Relaxed structures from a DFT study of an N dangling bond (backed by two Si and one Ga) near the interface of Si3N4 on the polar faces of GaN

They can include metastable forms and reference structures, such as a clean host or a free molecule. Learned potentials proposed many of the starting structures, and made any amorphous part.

A reaction's end (Ga75H22N146Si50, charge +1), relaxed in r2SCAN:
293
Lattice="11.4786 0 0 -0.4415 11.4701 0 -0.2932 -0.2245 23.9293" pbc="T T T"
H 7.243 10.293 0.023
N 10.161 1.234 0.444
N 0.033 6.632 0.547
N 9.182 4.407 0.688
N 6.992 1.967 0.79
N 3.84 2.718 0.841
N 0.761 3.57 0.839
N 6.131 4.982 0.765
N 2.169 8.859 0.826
N 10.538 9.637 0.779
N 4.301 11.095 0.783
N 1.685 0.441 0.872
N 3.055 5.777 0.892
N 8.302 7.356 0.927
N 5.265 8.081 0.891
N 7.416 10.404 1.011
Ga 8.734 2.501 1.257
Ga 9.23 10.972 1.318
Ga 0.388 1.691 1.369
Ga 5.696 3.173 1.415
Ga 10.946 4.878 1.426
Ga 4.765 6.267 1.419
Ga 1.773 7.04 1.375
Ga 10.13 7.843 1.351
Ga 0.838 10.174 1.385
Ga 6.533 0.275 1.451
Ga 3.386 0.907 1.465
Ga 2.578 4.074 1.474
Ga 7.847 5.562 1.466
Ga 3.919 9.34 1.494
Ga 6.999 8.616 1.564
N 0.355 1.741 3.337
N 8.795 2.504 3.268
N 10.966 4.831 3.341
N 10.106 7.845 3.309
N 9.22 10.937 3.294
N 6.533 0.197 3.4
N 3.473 0.947 3.406
N 5.654 3.258 3.369
N 2.571 4.003 3.408
N 7.874 5.548 3.381
N 4.812 6.314 3.382
N 1.694 7.087 3.351
N 3.911 9.363 3.409
N 0.816 10.124 3.354
N 7.001 8.611 3.464
Ga 1.681 0.449 3.994
Ga 10.087 1.234 3.993
Ga 7.012 1.994 3.967
Ga 3.903 2.733 4.033
Ga 0.801 3.51 4.003
Ga 9.209 4.266 3.987
Ga 6.102 5.027 4.025
Ga 3.025 5.806 3.994
Ga -0.054 6.601 4.02
Ga 8.35 7.333 4.021
Ga 2.125 8.862 4.022
Ga 10.528 9.646 3.974
Ga 7.455 10.426 4.01
Ga 5.229 8.082 4.062
Ga 4.347 11.155 4.059
N 7.007 1.984 5.932
N 9.215 4.271 5.935
N 10.527 9.643 5.93
N 1.688 0.452 5.959
N 10.091 1.22 5.952
N 3.902 2.738 5.978
N 0.812 3.507 5.953
N 6.114 5.027 5.962
N 3.024 5.799 5.952
N -0.064 6.579 5.963
N 8.342 7.339 5.959
N 5.226 8.088 5.993
N 2.131 8.869 5.966
N 7.453 10.41 5.958
N 4.344 11.154 5.998
Ga 6.561 0.205 6.605
Ga 3.448 0.96 6.625
Ga 0.378 1.727 6.62
Ga 8.762 2.488 6.589
Ga 5.673 3.238 6.598
Ga 2.579 4.016 6.608
Ga 10.98 4.784 6.593
Ga 7.882 5.547 6.569
Ga 4.787 6.292 6.609
Ga 1.714 7.079 6.596
Ga 10.102 7.873 6.6
Ga 7.004 8.621 6.58
Ga 3.896 9.366 6.614
Ga 0.807 10.143 6.616
Ga 9.215 10.907 6.609
N 8.759 2.491 8.539
N 5.665 3.228 8.544
N 10.996 4.783 8.543
N 7.876 5.556 8.505
N 1.723 7.077 8.537
N 10.108 7.896 8.547
N 6.997 8.621 8.523
N 6.549 0.191 8.564
N 3.448 0.957 8.575
N 0.387 1.723 8.587
N 2.583 4.007 8.565
N 4.792 6.276 8.555
N 3.895 9.348 8.553
N 0.816 10.134 8.581
N 9.214 10.903 8.567
Ga 9.206 4.294 9.128
Ga -0.052 6.595 9.132
Ga 8.333 7.345 9.12
Ga 5.237 8.072 9.142
Ga 10.087 1.222 9.192
Ga 6.992 1.978 9.198
Ga 3.905 2.736 9.234
Ga 0.837 3.503 9.238
Ga 6.129 4.998 9.175
Ga 3.018 5.788 9.201
Ga 2.135 8.851 9.215
Ga 7.443 10.393 9.189
Ga 4.321 11.134 9.18
Ga 1.702 0.432 9.264
Ga 10.544 9.672 9.276
N 8.345 7.367 11.036
N 10.068 1.235 11.131
N 9.205 4.337 11.051
N 6.145 4.957 11.127
N -0.052 6.632 11.052
N 5.248 8.029 11.081
N 4.284 11.083 11.117
N 1.7 0.408 11.226
N 7.003 1.96 11.158
N 3.91 2.732 11.186
N 0.838 3.516 11.242
N 3.014 5.785 11.158
N 2.148 8.82 11.178
N 7.428 10.387 11.161
N 10.55 9.73 11.309
Ga 10.97 4.861 11.638
Ga 6.48 0.162 11.711
Ga 8.781 2.558 11.697
Ga 7.871 5.61 11.714
Ga 4.813 6.23 11.707
Ga 10.092 7.888 11.722
Ga 7.001 8.58 11.698
Ga 3.936 9.273 11.736
Ga 0.355 1.693 11.844
Ga 1.68 7.04 11.804
Ga 3.463 0.936 11.873
Ga 5.689 3.19 11.873
Ga 2.625 4.022 11.902
Ga 9.129 10.995 11.861
Ga 0.921 10.098 11.979
H 3.51 0.98 13.436
H 0.248 1.501 13.388
N 9.028 2.943 13.538
N 6.145 0.099 13.554
N 10.811 5.212 13.564
N 8.099 5.779 13.632
N 5.032 6.066 13.617
N 10.007 7.824 13.627
N 6.983 8.268 13.592
N 1.424 7.096 13.743
N 4.066 8.66 13.743
N 2.988 4.304 13.827
N 9.05 -0.006 13.931
N 5.481 3.074 13.866
H -0.006 4.539 13.981
N 1.548 9.774 13.961
Si 9.174 4.567 14.059
Si 8.409 7.418 14.148
H 4.272 9.596 14.129
Si 5.504 7.594 14.198
Si -0.217 6.832 14.263
H 0.496 2.662 14.441
Si 4.666 4.56 14.366
Si 2.396 8.322 14.479
H 9.341 10.957 14.479
Si 5.727 1.475 14.565
Si 6.982 11.207 14.622
Si 8.897 1.723 14.701
N 0.577 3.414 15.132
N 7.336 1.392 15.324
Si 2.162 3.967 15.296
Si 0.893 10.572 15.255
N 1.542 0.78 15.509
N 9.309 4.364 15.718
N 10.673 10.642 15.688
N 4.696 0.532 15.883
N 10.14 1.844 15.919
N 3.298 2.788 15.891
N 5.705 7.646 15.911
N 8.473 7.869 15.855
N 6.583 10.182 15.911
N -0.381 6.808 16.019
N 4.691 4.83 16.102
Si 3.048 1.177 16.245
Si 10.663 3.464 16.17
N 2.819 8.036 16.172
Si -0.083 0.797 16.289
H 9.106 5.132 16.339
N 1.948 5.299 16.408
Si 7.044 8.6 16.439
H 7.351 3.972 16.534
H 6.816 4.48 16.574
Si 9.804 7.593 16.901
Si 4.389 7.937 16.904
N 1.284 10.006 16.898
Si 5.276 10.9 16.894
Si 4.524 3.356 17.009
H 6.402 2.082 17.111
Si 3.444 5.418 17.212
Si 0.489 5.775 17.167
Si -0.363 10.192 17.308
N 4.242 9.603 17.5
N -0.376 4.212 17.622
Si 2.512 9.167 17.612
N 5.639 2.333 17.746
N 2.607 1.352 17.909
H 6.797 6.105 17.887
N -0.121 0.314 18.016
N 10.296 8.917 17.951
N 9.402 6.436 18.094
N 4.072 6.713 18.11
N 6.851 0.127 18.174
N 3.472 4.018 18.21
N 7.086 8.778 18.153
H 1.971 0.645 18.258
N 0.605 6.761 18.603
H 8.752 2.138 18.652
Si 7.931 6.001 18.811
Si 2.665 2.725 18.942
Si 7.372 10.368 18.884
Si 10.07 3.889 19.05
N 9.653 2.208 19.118
Si 5.902 1.257 19.17
N 8.359 4.43 19.339
N 2.12 8.851 19.343
Si 10.369 0.687 19.424
Si 10.567 6.519 19.385
N 8.98 10.679 19.505
Si 6.512 8.131 19.724
Si 10.108 9.301 19.653
Si 4.284 6.283 19.834
N 4.976 -0.077 19.962
N 1.3 3.023 19.975
Si 1.609 7.272 19.955
N 3.822 2.294 20.112
N 10.936 4.98 20.08
N 5.43 4.901 20.162
N 2.571 5.863 20.277
N 7.506 6.868 20.265
N 9.901 7.776 20.331
N 4.902 7.928 20.278
N 6.645 9.759 20.323
N 6.402 2.474 20.366
Si 7.123 4.036 20.441
N 2.143 0.322 20.501
Si 1.13 4.654 20.619
N -0.024 9.888 20.604
Si 1.72 10.066 20.587
Si 3.774 0.736 20.8
Si 4.896 3.37 20.755
Si 4.784 9.732 20.816
N 10.989 0.934 21.141
Si 1.127 1.592 21.061
H -0.384 10.701 21.121
Si 8.698 7.379 21.487
H 0.17 8.236 21.533
N 0.708 7.369 21.57
N 3.136 9.878 21.684
Si 7.263 10.102 21.924
N 8.36 0.294 22.15
N 7.365 4.3 22.177
N 0.781 4.829 22.328
N 8.212 8.757 22.331
N 4.514 3.638 22.412
N 9.551 6.027 22.368
N 5.531 10.146 22.411
H 7.563 0.828 22.521
N 4.078 0.94 22.474
Si 9.802 1.261 22.506
N 1.673 2.293 22.547
N 10.123 3.036 22.521
H 5.494 6.118 22.562
Si -0.16 6.239 22.658
Si 8.97 4.397 22.844
Si 5.789 4.722 22.947
Si 0.377 3.351 23.048
Si 4.053 10.828 22.965
Si 3.431 2.405 23.051
H 1.935 8.629 23.733
H 10.166 9.394 23.687
H 7.951 7.284 23.846
H 5.013 7.912 23.8

A reaction's end (Ga75H22N146Si50, charge +1), relaxed in HSE06:
293
Lattice="11.4786 0 0 -0.4415 11.4701 0 -0.2932 -0.2245 23.9293" pbc="T T T"
H 7.248 10.295 0.03
N 10.161 1.231 0.449
N 0.03 6.63 0.542
N 9.184 4.405 0.688
N 6.995 1.965 0.821
N 3.84 2.714 0.841
N 0.762 3.567 0.837
N 6.132 4.98 0.765
N 2.168 8.858 0.841
N 10.54 9.636 0.795
N 4.304 11.089 0.782
N 1.687 0.433 0.864
N 3.057 5.777 0.888
N 8.307 7.357 0.935
N 5.268 8.079 0.906
N 7.419 10.401 1.017
Ga 8.741 2.5 1.256
Ga 9.233 10.972 1.322
Ga 0.405 1.681 1.363
Ga 5.692 3.173 1.412
Ga 10.952 4.875 1.417
Ga 4.755 6.262 1.421
Ga 1.782 7.03 1.368
Ga 10.136 7.841 1.355
Ga 0.843 10.183 1.397
Ga 6.531 0.269 1.452
Ga 3.377 0.902 1.458
Ga 2.583 4.083 1.468
Ga 7.846 5.561 1.461
Ga 3.919 9.337 1.498
Ga 7.002 8.614 1.569
N 0.358 1.743 3.342
N 8.801 2.505 3.276
N 10.97 4.832 3.341
N 10.109 7.846 3.319
N 9.223 10.938 3.304
N 6.536 0.194 3.407
N 3.479 0.948 3.41
N 5.657 3.261 3.375
N 2.572 4 3.413
N 7.879 5.549 3.384
N 4.82 6.316 3.393
N 1.694 7.09 3.357
N 3.913 9.364 3.418
N 0.818 10.122 3.371
N 7.007 8.611 3.473
Ga 1.686 0.452 3.984
Ga 10.095 1.237 3.992
Ga 7.016 1.995 3.954
Ga 3.904 2.734 4.029
Ga 0.806 3.509 3.997
Ga 9.215 4.267 3.982
Ga 6.106 5.029 4.022
Ga 3.027 5.806 3.978
Ga -0.048 6.601 4.016
Ga 8.355 7.333 4.019
Ga 2.125 8.861 4.023
Ga 10.534 9.647 3.977
Ga 7.46 10.427 4.008
Ga 5.232 8.083 4.06
Ga 4.347 11.156 4.058
N 7.013 1.985 5.933
N 9.221 4.273 5.94
N 3.028 5.804 5.95
N 10.534 9.647 5.941
N 1.693 0.457 5.963
N 10.099 1.222 5.96
N 3.907 2.741 5.983
N 0.815 3.509 5.958
N 6.122 5.031 5.97
N -0.059 6.581 5.968
N 8.349 7.342 5.966
N 5.232 8.094 5.998
N 2.136 8.873 5.976
N 7.46 10.413 5.964
N 4.348 11.157 6.005
Ga 6.565 0.207 6.594
Ga 3.451 0.963 6.618
Ga 0.387 1.73 6.618
Ga 8.768 2.489 6.579
Ga 5.679 3.239 6.586
Ga 2.584 4.024 6.596
Ga 10.988 4.787 6.585
Ga 7.891 5.551 6.561
Ga 4.788 6.298 6.595
Ga 1.72 7.083 6.591
Ga 10.112 7.877 6.595
Ga 7.008 8.625 6.571
Ga 3.9 9.369 6.611
Ga 0.815 10.151 6.615
Ga 9.222 10.91 6.606
N 8.765 2.491 8.54
N 5.674 3.231 8.545
N 11.004 4.788 8.545
N 7.891 5.562 8.511
N 1.728 7.085 8.54
N 7.002 8.627 8.524
N 6.554 0.191 8.562
N 3.453 0.964 8.58
N 0.397 1.726 8.599
N 2.588 4.02 8.562
N 4.796 6.286 8.55
N 10.121 7.904 8.553
N 3.9 9.353 8.557
N 0.825 10.148 8.594
N 9.221 10.907 8.573
Ga 9.221 4.289 9.106
Ga 6.13 5.01 9.137
Ga -0.042 6.599 9.129
Ga 8.345 7.362 9.098
Ga 5.24 8.078 9.135
Ga 10.096 1.224 9.187
Ga 6.999 1.972 9.18
Ga 3.903 2.747 9.209
Ga 0.846 3.51 9.231
Ga 3.024 5.8 9.201
Ga 2.14 8.858 9.216
Ga 7.45 10.398 9.181
Ga 4.326 11.139 9.17
Ga 1.715 0.441 9.279
Ga 10.556 9.682 9.273
N 9.221 4.327 11.049
N 8.358 7.381 11.03
N 10.073 1.241 11.135
N 6.162 4.973 11.107
N -0.048 6.631 11.057
N 5.256 8.036 11.084
N 4.286 11.085 11.112
N 7 1.951 11.156
N 3.903 2.756 11.173
N 0.843 3.528 11.238
N 3.027 5.805 11.16
N 2.149 8.83 11.181
N 7.439 10.388 11.159
N 1.728 0.427 11.271
N 10.563 9.742 11.319
Ga 10.984 4.863 11.631
Ga 7.905 5.616 11.588
Ga 6.482 0.146 11.717
Ga 8.777 2.548 11.687
Ga 4.821 6.241 11.709
Ga 10.11 7.901 11.707
Ga 7.001 8.586 11.691
Ga 3.934 9.274 11.736
Ga 0.363 1.711 11.846
Ga 5.673 3.201 11.767
Ga 1.685 7.052 11.816
Ga 3.503 0.958 11.854
Ga 2.616 4.052 11.921
Ga 9.136 10.999 11.856
Ga 0.938 10.106 12.009
H 0.203 1.532 13.39
N 6.095 -0.026 13.548
H 3.798 1.121 13.452
N 8.916 2.944 13.549
N 10.757 5.208 13.573
N 8.065 5.778 13.638
N 5.132 6.047 13.62
N 9.984 7.793 13.609
N 6.974 8.265 13.592
N 1.384 7.123 13.742
N 4.044 8.642 13.742
N 2.947 4.302 13.803
N 9.015 -0.006 13.946
N 5.563 3.108 13.868
H 7.088 5.582 13.892
H -0.062 4.534 14.009
N 1.56 9.807 13.966
H 6.538 3.308 14.107
Si 9.185 4.53 14.087
H 4.255 9.577 14.121
Si 8.415 7.52 14.175
Si 5.479 7.609 14.21
Si -0.224 6.834 14.274
Si 4.546 4.616 14.373
H 0.443 2.661 14.457
Si 2.366 8.33 14.494
H 9.315 10.975 14.496
Si 5.56 1.301 14.565
Si 6.945 11.177 14.627
Si 8.82 1.7 14.718
N 0.535 3.422 15.135
N 7.233 1.37 15.269
Si 2.165 3.918 15.272
Si 0.89 10.595 15.259
N 1.505 0.805 15.505
N 9.195 4.328 15.748
N 10.666 10.637 15.682
N 3.351 2.74 15.839
N 4.636 0.452 15.901
N 10.095 1.837 15.899
N 5.689 7.644 15.913
N 8.465 7.881 15.868
N 6.574 10.171 15.93
N -0.406 6.783 16.013
N 4.7 4.819 16.096
Si 10.611 3.453 16.18
N 2.797 8.036 16.175
Si -0.112 0.796 16.285
Si 3.004 1.177 16.28
H 9.067 5.123 16.36
N 1.942 5.256 16.405
Si 7.021 8.597 16.461
Si 9.806 7.588 16.917
Si 4.366 7.923 16.912
N 1.285 10.028 16.896
Si 5.258 10.866 16.927
Si 4.517 3.326 16.988
H 6.395 2.035 17.064
Si 3.437 5.386 17.214
Si 0.486 5.748 17.162
Si -0.366 10.198 17.307
N 4.237 9.571 17.526
N 11.06 4.212 17.612
Si 2.503 9.162 17.608
N 5.668 2.337 17.715
H 6.807 6.049 17.847
N 2.576 1.356 17.923
N 10.301 8.914 17.945
N -0.154 0.314 18.002
N 9.393 6.428 18.09
N 4.059 6.691 18.104
N 6.832 0.115 18.176
N 3.486 3.994 18.203
N 7.078 8.766 18.164
H 2.048 0.609 18.345
N 0.595 6.748 18.585
H 8.705 2.148 18.754
Si 7.923 5.989 18.807
Si 2.669 2.721 18.947
Si 7.358 10.362 18.888
N 9.649 2.208 19.118
Si 10.056 3.887 19.059
Si 5.884 1.273 19.159
N 8.353 4.425 19.343
N 2.101 8.843 19.335
Si 10.361 0.683 19.428
Si 10.563 6.51 19.382
N 8.971 10.673 19.499
Si 10.101 9.297 19.649
Si 6.497 8.121 19.732
Si 4.273 6.272 19.831
Si 1.597 7.262 19.94
N 4.971 -0.078 19.956
N 1.302 3.026 19.974
N 3.827 2.278 20.11
N 10.931 4.975 20.075
N 5.422 4.897 20.176
N 2.558 5.857 20.267
N 7.493 6.855 20.254
N 9.886 7.771 20.318
N 4.889 7.921 20.273
N 6.635 9.751 20.324
N 6.399 2.476 20.361
Si 7.107 4.043 20.444
N 2.135 0.317 20.503
Si 1.125 4.654 20.618
N -0.032 9.888 20.59
Si 1.714 10.061 20.581
Si 3.769 0.721 20.806
Si 4.895 3.357 20.76
Si 4.777 9.736 20.808
N 10.988 0.93 21.141
Si 1.128 1.596 21.06
H -0.388 10.702 21.108
N 0.689 7.356 21.544
Si 8.688 7.367 21.477
H 0.146 8.218 21.499
N 3.135 9.886 21.671
Si 7.258 10.089 21.923
N 8.368 0.275 22.157
N 7.361 4.298 22.178
N 0.77 4.826 22.324
N 8.195 8.738 22.324
N 4.515 3.626 22.414
N 9.542 6.021 22.362
N 5.526 10.143 22.404
H 7.566 0.817 22.498
N 4.07 0.933 22.478
Si 9.805 1.253 22.513
N 1.674 2.298 22.541
N 10.12 3.028 22.527
H 5.482 6.11 22.564
Si -0.171 6.23 22.648
Si 8.967 4.391 22.842
Si 5.783 4.715 22.944
Si 0.377 3.349 23.046
Si 4.05 10.825 22.963
Si 3.425 2.4 23.051
H 10.179 9.397 23.705
H 5.016 7.908 23.818
H 1.932 8.636 23.751
H 7.961 7.29 23.856

A reaction's end (Ga75H22N146Si50, charge +1), relaxed in HSE06:
293
Lattice="11.4786 0 0 -0.4415 11.4701 0 -0.2932 -0.2245 23.9293" pbc="T T T"
H 7.251 10.289 0.022
N 10.165 1.24 0.44
N 0.034 6.638 0.539
N 9.186 4.415 0.682
N 6.996 1.972 0.806
N 3.842 2.723 0.835
N 0.766 3.575 0.831
N 6.133 4.988 0.762
N 2.17 8.864 0.834
N 10.541 9.642 0.788
N 4.304 11.099 0.772
N 1.688 0.441 0.86
N 3.058 5.783 0.888
N 8.307 7.363 0.93
N 5.268 8.085 0.899
N 7.42 10.406 1.008
Ga 8.739 2.507 1.254
Ga 9.233 10.977 1.318
Ga 6.535 0.277 1.448
Ga 0.403 1.69 1.361
Ga 5.696 3.178 1.412
Ga 10.953 4.881 1.417
Ga 4.758 6.27 1.422
Ga 1.781 7.04 1.371
Ga 10.136 7.848 1.354
Ga 0.843 10.187 1.393
Ga 3.38 0.91 1.456
Ga 2.584 4.087 1.47
Ga 7.849 5.568 1.461
Ga 3.921 9.346 1.493
Ga 7.002 8.62 1.567
N 0.357 1.745 3.335
N 8.799 2.508 3.267
N 10.969 4.835 3.336
N 10.108 7.847 3.313
N 9.221 10.94 3.296
N 6.535 0.197 3.399
N 3.478 0.95 3.403
N 5.656 3.263 3.369
N 2.572 4.003 3.408
N 7.877 5.551 3.379
N 4.817 6.318 3.388
N 1.694 7.09 3.353
N 3.913 9.366 3.411
N 0.817 10.125 3.363
N 7.004 8.614 3.468
Ga 1.684 0.453 3.984
Ga 10.092 1.239 3.989
Ga 7.014 1.997 3.957
Ga 3.904 2.735 4.029
Ga 0.804 3.512 3.998
Ga 9.213 4.269 3.982
Ga 6.105 5.03 4.023
Ga 3.027 5.807 3.985
Ga -0.05 6.602 4.017
Ga 8.353 7.335 4.019
Ga 2.126 8.863 4.021
Ga 10.531 9.649 3.974
Ga 7.457 10.429 4.008
Ga 5.231 8.084 4.061
Ga 4.348 11.158 4.056
N 7.009 1.984 5.928
N 9.216 4.272 5.933
N 10.528 9.643 5.933
N 1.69 0.453 5.956
N 10.093 1.221 5.951
N 3.904 2.738 5.978
N 0.812 3.509 5.953
N 6.116 5.028 5.963
N 3.025 5.799 5.951
N -0.063 6.579 5.964
N 8.343 7.339 5.96
N 5.228 8.089 5.995
N 2.133 8.869 5.969
N 7.454 10.411 5.959
N 4.346 11.155 5.998
Ga 6.562 0.207 6.598
Ga 3.449 0.96 6.618
Ga 0.38 1.728 6.612
Ga 8.764 2.489 6.582
Ga 5.675 3.239 6.591
Ga 2.581 4.017 6.6
Ga 10.981 4.785 6.588
Ga 7.884 5.548 6.565
Ga 4.787 6.293 6.603
Ga 1.716 7.079 6.591
Ga 10.103 7.873 6.596
Ga 7.005 8.621 6.576
Ga 3.897 9.367 6.61
Ga 0.809 10.145 6.609
Ga 9.216 10.908 6.604
N 8.76 2.491 8.535
N 5.668 3.227 8.542
N 10.995 4.783 8.543
N 7.877 5.556 8.504
N 1.723 7.075 8.538
N 10.108 7.894 8.547
N 6.997 8.62 8.522
N 6.55 0.19 8.562
N 3.449 0.955 8.573
N 0.388 1.721 8.584
N 2.584 4.005 8.565
N 4.791 6.275 8.556
N 3.895 9.347 8.553
N 0.816 10.133 8.579
N 9.214 10.902 8.566
Ga 9.206 4.293 9.121
Ga -0.053 6.595 9.129
Ga 8.334 7.345 9.115
Ga 5.237 8.07 9.136
Ga 10.087 1.221 9.184
Ga 6.994 1.977 9.19
Ga 3.908 2.732 9.22
Ga 0.835 3.502 9.226
Ga 6.129 4.998 9.168
Ga 3.017 5.785 9.196
Ga 2.135 8.85 9.208
Ga 7.443 10.392 9.183
Ga 4.323 11.132 9.173
Ga 1.703 0.431 9.257
Ga 10.544 9.67 9.268
N 9.205 4.334 11.047
N 8.343 7.365 11.033
N 10.069 1.234 11.126
N 6.144 4.957 11.126
N -0.055 6.63 11.052
N 5.245 8.024 11.08
N 4.287 11.076 11.114
N 1.701 0.405 11.224
N 7.003 1.959 11.153
N 3.914 2.727 11.181
N 0.837 3.516 11.238
N 3.012 5.779 11.168
N 2.146 8.816 11.175
N 7.429 10.384 11.159
N 10.549 9.728 11.305
Ga 10.966 4.861 11.633
Ga 6.483 0.16 11.707
Ga 8.781 2.556 11.69
Ga 7.874 5.61 11.709
Ga 4.814 6.228 11.699
Ga 10.087 7.887 11.719
Ga 6.999 8.576 11.693
Ga 3.933 9.268 11.728
Ga 0.355 1.691 11.833
Ga 1.674 7.041 11.803
Ga 9.13 10.993 11.848
Ga 3.469 0.926 11.861
Ga 5.692 3.19 11.858
Ga 2.626 4.007 11.867
Ga 0.918 10.094 11.97
H 3.53 0.99 13.434
H 0.253 1.518 13.387
N 6.15 0.101 13.549
N 9.023 2.945 13.532
N 10.802 5.213 13.561
N 8.09 5.774 13.627
N 5.009 6.06 13.618
N 9.998 7.82 13.623
N 6.974 8.255 13.587
N 1.421 7.083 13.748
N 4.057 8.651 13.739
N 9.05 0.003 13.932
N 5.475 3.073 13.867
N 3.014 4.259 13.864
H -0.021 4.542 13.98
N 1.542 9.767 13.958
Si 9.167 4.568 14.051
Si 8.403 7.41 14.144
H 4.265 9.584 14.123
Si 5.494 7.595 14.195
Si -0.229 6.832 14.259
H 0.501 2.683 14.447
Si 4.696 4.558 14.379
Si 2.389 8.32 14.484
H 9.34 10.971 14.48
Si 5.739 1.47 14.556
Si 6.983 11.216 14.62
Si 8.896 1.728 14.697
N 0.57 3.435 15.137
Si 0.899 10.576 15.25
N 7.337 1.399 15.324
Si 2.131 4.01 15.334
N 1.555 0.788 15.503
N 9.292 4.365 15.712
N 10.683 10.658 15.681
N 8.466 7.871 15.85
N 4.7 0.56 15.869
N 10.147 1.855 15.907
N 3.264 2.828 15.917
N 5.699 7.65 15.905
N 6.581 10.191 15.905
N -0.395 6.811 16.012
N 4.688 4.832 16.105
Si 3.066 1.176 16.221
Si 10.648 3.478 16.169
N 2.816 8.041 16.174
Si -0.078 0.807 16.278
H 9.102 5.141 16.326
N 1.939 5.327 16.425
Si 7.039 8.607 16.43
H 7.349 3.998 16.538
H 6.82 4.508 16.628
Si 9.797 7.602 16.898
Si 4.389 7.961 16.898
N 1.288 10.02 16.888
Si 5.282 10.914 16.892
Si 4.544 3.376 17.031
H 6.393 2.076 17.1
Si 3.441 5.444 17.218
Si 0.465 5.795 17.173
Si -0.356 10.206 17.302
N 4.241 9.622 17.484
N 11.092 4.232 17.615
Si 2.517 9.178 17.601
N 5.642 2.34 17.741
N 2.605 1.384 17.883
H 6.798 6.126 17.891
N 10.295 8.931 17.937
N -0.104 0.331 18.006
N 9.405 6.448 18.094
N 4.082 6.731 18.106
N 7.082 8.792 18.145
N 6.844 0.143 18.167
H 1.863 0.743 18.157
N 3.476 4.033 18.203
N 0.596 6.781 18.597
H 8.745 2.158 18.688
Si 7.935 6.017 18.815
Si 2.674 2.739 18.949
Si 7.369 10.383 18.872
Si 10.069 3.91 19.047
N 9.668 2.228 19.103
Si 5.896 1.276 19.172
N 8.362 4.446 19.34
N 2.125 8.862 19.328
Si 10.378 0.704 19.419
Si 10.566 6.537 19.39
N 8.983 10.699 19.481
Si 10.107 9.318 19.637
Si 6.514 8.146 19.718
Si 4.288 6.301 19.833
Si 1.606 7.286 19.942
N 4.984 -0.064 19.953
N 1.311 3.043 19.965
N 3.844 2.295 20.092
N 10.939 4.996 20.073
N 5.428 4.912 20.161
N 2.57 5.879 20.258
N 7.504 6.881 20.262
N 9.895 7.799 20.325
N 4.905 7.946 20.269
N 6.65 9.774 20.313
N 6.41 2.49 20.362
Si 7.123 4.055 20.441
N 2.146 0.344 20.473
Si 1.13 4.675 20.614
N -0.018 9.908 20.573
Si 1.725 10.085 20.56
Si 3.777 0.736 20.796
Si 4.907 3.374 20.757
Si 4.789 9.754 20.803
N 10.997 0.948 21.133
Si 1.135 1.611 21.053
H -0.375 10.717 21.096
N 0.699 7.375 21.546
Si 8.695 7.394 21.483
H 0.157 8.236 21.5
N 3.14 9.911 21.658
Si 7.266 10.114 21.916
N 8.372 0.299 22.146
N 7.366 4.315 22.173
N 0.78 4.841 22.319
N 8.204 8.767 22.326
N 4.517 3.642 22.407
N 9.55 6.04 22.36
N 5.532 10.163 22.395
H 7.573 0.84 22.492
N 4.075 0.952 22.466
Si 9.81 1.27 22.51
N 1.68 2.313 22.532
N 10.127 3.045 22.52
H 5.487 6.12 22.558
Si -0.164 6.245 22.649
Si 8.973 4.407 22.841
Si 5.789 4.727 22.945
Si 3.43 2.415 23.047
Si 0.381 3.363 23.041
Si 4.055 10.842 22.955
H 1.931 8.639 23.744
H 10.176 9.401 23.699
H 5.018 7.911 23.811
H 7.96 7.294 23.851
